Relaxed structures: Fm-3m NbN(100) on F-43m Li2AgSb(100)

9 cells of NbN(100) on 4 of Li2AgSb(100), with [01-1] along [01-1]; the film is strained by −0.4% and −0.4% in the plane and +0.4% along its normal. The learned potential PET-MAD placed the film on the substrate, for up to three pairs of terminations. DFT then relaxed up to 6 Å on each side of the interface, with the rest of the substrate held and the rest of the film rigid, and the same atoms of each slab alone.

The interface (28 Ag, 56 Li, 54 N, 54 Nb and 28 Sb atoms), relaxed in r2SCAN+rVV10:
220
Lattice="0 9.3098 0 -9.3098 0 0 0 0 50.4" pbc="T T F"
Li -2.327 2.336 7.428
Li -6.982 6.991 7.428
Ag -4.658 0.013 7.967
Ag -0.003 4.668 7.967
Sb -9.264 2.131 8.726
Sb -4.701 2.546 8.73
Sb -4.609 6.786 8.726
Sb -0.046 7.2 8.73
Li -7.197 0.167 8.97
Li -6.772 4.491 8.963
Li -2.543 4.822 8.97
Li -2.117 9.146 8.963
Ag -2.326 2.329 10.386
Ag -6.981 6.984 10.386
Li -4.652 0.007 10.536
Li -9.307 4.662 10.536
Li -0.001 0.008 10.641
Ag -6.984 2.331 10.589
Li -4.656 4.663 10.641
Ag -2.329 6.985 10.589
Li -4.611 2.313 12.133
Li -0.036 2.348 12.133
Li -9.266 6.968 12.133
Li -4.691 7.003 12.133
Sb -2.335 0.025 12.16
Sb -2.322 4.635 12.158
Sb -6.99 4.68 12.16
Sb -6.977 9.29 12.158
Ag -4.655 0 13.773
Ag 0 0 13.773
Li -6.982 2.327 13.773
Li -2.327 2.327 13.773
Ag -4.655 4.655 13.773
Ag 0 4.655 13.773
Li -6.982 6.982 13.773
Li -2.327 6.982 13.773
Li -6.982 0 15.418
Li -2.327 0 15.418
Sb -4.655 2.327 15.418
Sb 0 2.327 15.418
Li -6.982 4.655 15.418
Li -2.327 4.655 15.418
Sb -4.655 6.982 15.418
Sb 0 6.982 15.418
Li -4.655 0 17.064
Li 0 0 17.064
Ag -6.982 2.327 17.064
Ag -2.327 2.327 17.064
Li -4.655 4.655 17.064
Li 0 4.655 17.064
Ag -6.982 6.982 17.064
Ag -2.327 6.982 17.064
Sb -6.982 0 18.71
Sb -2.327 0 18.71
Li -4.655 2.327 18.71
Li 0 2.327 18.71
Sb -6.982 4.655 18.71
Sb -2.327 4.655 18.71
Li -4.655 6.982 18.71
Li 0 6.982 18.71
Ag -4.655 0 20.356
Ag 0 0 20.356
Li -6.982 2.327 20.356
Li -2.327 2.327 20.356
Ag -4.655 4.655 20.356
Ag 0 4.655 20.356
Li -6.982 6.982 20.356
Li -2.327 6.982 20.356
Li -6.982 0 22.001
Li -2.327 0 22.001
Sb -4.655 2.327 22.001
Sb 0 2.327 22.001
Li -6.982 4.655 22.001
Li -2.327 4.655 22.001
Sb -4.655 6.982 22.001
Sb 0 6.982 22.001
Li -4.655 0 23.647
Li 0 0 23.647
Ag -6.982 2.327 23.647
Ag -2.327 2.327 23.647
Li -4.655 4.655 23.647
Li 0 4.655 23.647
Ag -6.982 6.982 23.647
Ag -2.327 6.982 23.647
Li -0.012 2.302 25.126
Li -9.268 6.978 25.167
Sb -6.951 4.704 25.319
Sb -6.956 9.261 25.304
Li -4.802 2.398 25.436
Sb -2.359 4.726 25.363
Li -4.539 6.998 25.378
Sb -2.325 9.233 25.353
Li -2.176 2.321 26.616
Li -7.338 2.309 26.806
Ag -9.274 4.639 26.927
Ag -4.635 0.093 27.001
Li -7.084 6.989 26.991
Ag -9.254 9.259 26.965
Ag -4.677 4.702 27.106
Li -1.868 6.976 27.174
Sb -5.462 2.31 28.625
Sb -0.151 2.312 28.61
Ag -2.845 2.3 28.995
Sb -8.848 6.981 29.157
Ag -6.026 6.924 29.426
Sb -3.307 6.939 29.406
Li -7.51 4.205 29.528
Li -7.527 0.395 29.554
Li -1.378 4.649 29.613
Li -1.383 9.293 29.61
Li -4.442 0.167 29.874
Li -4.423 4.409 29.888
N -7.571 0.73 31.607
N -1.348 0.717 31.63
N -7.555 3.822 31.588
N -1.346 3.892 31.627
N -4.441 0.752 31.779
N -4.463 3.807 31.776
Nb -9.115 2.317 31.873
Nb -6.019 2.254 31.931
Nb -2.829 2.305 31.983
Nb -6.066 5.311 32.122
Nb -9.078 5.357 32.079
Nb -2.924 5.364 32.138
Nb -9.114 8.529 32.059
Nb -2.896 8.508 32.126
N -7.561 6.932 32.19
N -1.342 6.932 32.214
Nb -6.041 8.545 32.152
N -4.495 6.926 32.281
Nb -7.571 0.693 33.927
Nb -1.385 0.687 33.945
Nb -7.572 3.824 33.929
Nb -1.381 3.832 33.943
Nb -4.488 0.683 34.026
Nb -4.437 3.867 34.031
N -9.125 2.261 34.068
N -6.014 2.279 34.116
N -2.932 2.251 34.119
N -9.158 5.366 34.207
N -9.079 8.479 34.208
N -5.999 5.344 34.254
N -2.881 5.422 34.303
Nb -4.495 6.902 34.33
N -6.032 8.44 34.301
N -2.956 8.467 34.288
Nb -7.542 6.854 34.352
Nb -1.348 7.012 34.353
N -7.704 0.69 36.232
N -1.402 0.869 36.239
N -7.531 3.695 36.219
N -1.217 3.852 36.246
N -4.298 0.763 36.334
N -4.636 3.795 36.322
Nb -8.922 5.358 36.432
Nb -0.011 8.509 36.441
Nb -6.044 2.112 36.465
Nb -9.104 2.269 36.484
Nb -2.89 2.457 36.473
Nb -2.918 5.129 36.481
Nb -6.207 5.376 36.46
N -1.368 6.731 36.491
N -4.462 6.933 36.51
N -7.571 7.134 36.49
Nb -2.716 8.491 36.452
Nb -6.014 8.734 36.486
Nb -7.571 0.723 38.586
Nb -4.468 0.723 38.586
Nb -1.365 0.723 38.586
N -9.123 2.275 38.586
N -6.019 2.275 38.586
N -2.916 2.275 38.586
Nb -7.571 3.827 38.586
Nb -4.468 3.827 38.586
Nb -1.365 3.827 38.586
N -9.123 5.378 38.586
N -6.019 5.378 38.586
N -2.916 5.378 38.586
Nb -7.571 6.93 38.586
Nb -4.468 6.93 38.586
Nb -1.365 6.93 38.586
N -9.123 8.482 38.586
N -6.019 8.482 38.586
N -2.916 8.482 38.586
N -7.57 0.725 40.752
N -4.467 0.725 40.752
N -1.364 0.725 40.752
N -7.57 3.828 40.752
N -4.467 3.828 40.752
N -1.364 3.828 40.752
N -7.57 6.931 40.752
N -4.467 6.931 40.752
N -1.364 6.931 40.752
Nb -9.122 2.276 40.945
Nb -6.019 2.276 40.945
Nb -2.916 2.276 40.945
Nb -9.122 5.379 40.945
Nb -6.019 5.379 40.945
Nb -2.916 5.379 40.945
Nb -9.122 8.482 40.945
Nb -6.019 8.482 40.945
Nb -2.916 8.482 40.945
Nb -7.565 0.723 42.869
Nb -4.462 0.723 42.869
Nb -1.359 0.723 42.869
Nb -7.565 3.826 42.869
Nb -4.462 3.826 42.869
Nb -1.359 3.826 42.869
Nb -7.565 6.929 42.869
Nb -4.462 6.929 42.869
Nb -1.359 6.929 42.869
N -9.115 2.276 43.146
N -6.011 2.276 43.146
N -2.908 2.276 43.146
N -9.115 5.379 43.146
N -6.011 5.379 43.146
N -2.908 5.379 43.146
N -9.115 8.482 43.146
N -6.011 8.482 43.146
N -2.908 8.482 43.146

The strained slab of Fm-3m NbN(100) alone (54 N and 54 Nb atoms), relaxed in r2SCAN+rVV10:
108
Lattice="0 9.3098 0 -9.3098 0 0 0 0 25.6" pbc="T T F"
N -7.866 1.179 7.049
N -4.76 1.19 7.029
N -7.872 4.29 7.044
N -4.763 4.282 7.039
N -1.657 4.293 7.029
N -7.863 7.396 7.03
N -4.771 7.392 7.04
N -1.66 7.384 7.047
N -1.666 1.185 7.051
Nb -6.327 2.741 7.386
Nb -3.209 2.741 7.389
Nb -0.109 2.733 7.387
Nb -6.317 5.838 7.383
Nb -3.228 5.84 7.384
Nb -0.105 5.842 7.389
Nb -6.311 8.948 7.389
Nb -3.216 8.937 7.385
Nb -0.122 8.943 7.389
Nb -4.743 1.178 9.326
Nb -4.753 4.28 9.35
Nb -1.64 4.282 9.326
Nb -7.846 7.384 9.326
Nb -7.857 1.178 9.357
Nb -1.642 1.165 9.359
Nb -7.85 4.267 9.356
Nb -4.745 7.371 9.352
Nb -1.649 7.385 9.354
N -6.293 2.727 9.508
N -3.193 2.724 9.513
N -0.093 2.726 9.51
N -6.299 5.829 9.505
N -3.188 5.83 9.506
N -0.09 5.827 9.513
N -6.296 8.93 9.513
N -3.195 8.933 9.508
N -0.085 8.934 9.511
N -4.616 1.296 11.547
N -1.516 4.402 11.547
N -7.716 7.498 11.548
N -1.66 1.107 11.629
N -7.934 1.156 11.619
N -7.868 4.215 11.626
N -4.827 4.257 11.612
N -4.764 7.316 11.622
N -1.73 7.364 11.616
Nb -6.283 2.575 11.8
Nb -0.229 2.744 11.805
Nb -3.077 2.871 11.802
Nb -3.183 5.682 11.801
Nb -6.426 5.842 11.807
Nb -9.29 5.981 11.802
Nb -0.075 8.777 11.8
Nb -3.329 8.947 11.807
Nb -6.182 9.079 11.802
Nb -7.868 1.151 13.901
Nb -4.765 1.151 13.901
Nb -1.662 1.151 13.901
N -6.317 2.702 13.901
N -3.213 2.702 13.901
N -0.11 2.702 13.901
Nb -7.868 4.254 13.901
Nb -4.765 4.254 13.901
Nb -1.662 4.254 13.901
N -6.317 5.806 13.901
N -3.213 5.806 13.901
N -0.11 5.806 13.901
Nb -7.868 7.357 13.901
Nb -4.765 7.357 13.901
Nb -1.662 7.357 13.901
N -6.317 8.909 13.901
N -3.213 8.909 13.901
N -0.11 8.909 13.901
N -7.867 1.152 16.067
N -4.764 1.152 16.067
N -1.661 1.152 16.067
N -7.867 4.255 16.067
N -4.764 4.255 16.067
N -1.661 4.255 16.067
N -7.867 7.358 16.067
N -4.764 7.358 16.067
N -1.661 7.358 16.067
Nb -6.316 2.703 16.26
Nb -3.213 2.703 16.26
Nb -0.11 2.703 16.26
Nb -6.316 5.806 16.26
Nb -3.213 5.806 16.26
Nb -0.11 5.806 16.26
Nb -6.316 8.91 16.26
Nb -3.213 8.91 16.26
Nb -0.11 8.91 16.26
Nb -7.862 1.15 18.183
Nb -4.759 1.15 18.183
Nb -1.656 1.15 18.183
Nb -7.862 4.253 18.183
Nb -4.759 4.253 18.183
Nb -1.656 4.253 18.183
Nb -7.862 7.357 18.183
Nb -4.759 7.357 18.183
Nb -1.656 7.357 18.183
N -6.308 2.703 18.461
N -3.205 2.703 18.461
N -0.102 2.703 18.461
N -6.308 5.806 18.461
N -3.205 5.806 18.461
N -0.102 5.806 18.461
N -6.308 8.909 18.461
N -3.205 8.909 18.461
N -0.102 8.909 18.461
